Relaxed structures from a DFT study of a free-standing (001) film of 5 cation layers cut from tetragonal (P42/nmc) Hf0.5Zr0.5O2; indexed on a 3.6 × 3.6 × 5.2 Å cell, Hf and Zr in alternate planes, bare

They can include metastable forms, forms that only their symmetry keeps from distorting, and reference structures, such as a clean host or a free molecule. Many lattices were held, and may come from another functional. Learned potentials proposed many of the starting structures, and made any amorphous part.

A film (5 Hf, 20 O and 5 Zr atoms), relaxed in r2SCAN+rVV10:
30
Lattice="5.0628 0 0 0 5.0632 0 0 0 26.4" pbc="T T F"
O 1.189 1.292 7.004
O 3.764 3.78 7.005
Zr 2.476 0.005 7.888
Hf 5.008 2.537 7.996
O 3.715 1.252 8.873
O 1.238 3.822 8.876
O 1.153 1.311 9.616
O 3.805 3.759 9.617
Zr 2.485 2.527 10.571
Hf 5.018 5.059 10.591
O 3.745 1.251 11.57
O 1.233 3.812 11.571
O 1.208 1.269 12.205
O 3.772 3.793 12.206
Hf 5.016 2.527 13.201
Zr 2.485 5.059 13.2
O 3.773 1.26 14.195
O 1.21 3.783 14.196
O 1.233 1.241 14.829
O 3.746 3.801 14.831
Zr 2.483 2.529 15.829
Hf 5.017 5.061 15.81
O 3.798 1.291 16.784
O 1.147 3.74 16.784
O 1.229 1.226 17.524
O 3.707 3.797 17.528
Hf 5 2.512 18.404
Zr 2.468 5.044 18.511
O 3.756 1.269 19.395
O 1.182 3.756 19.396
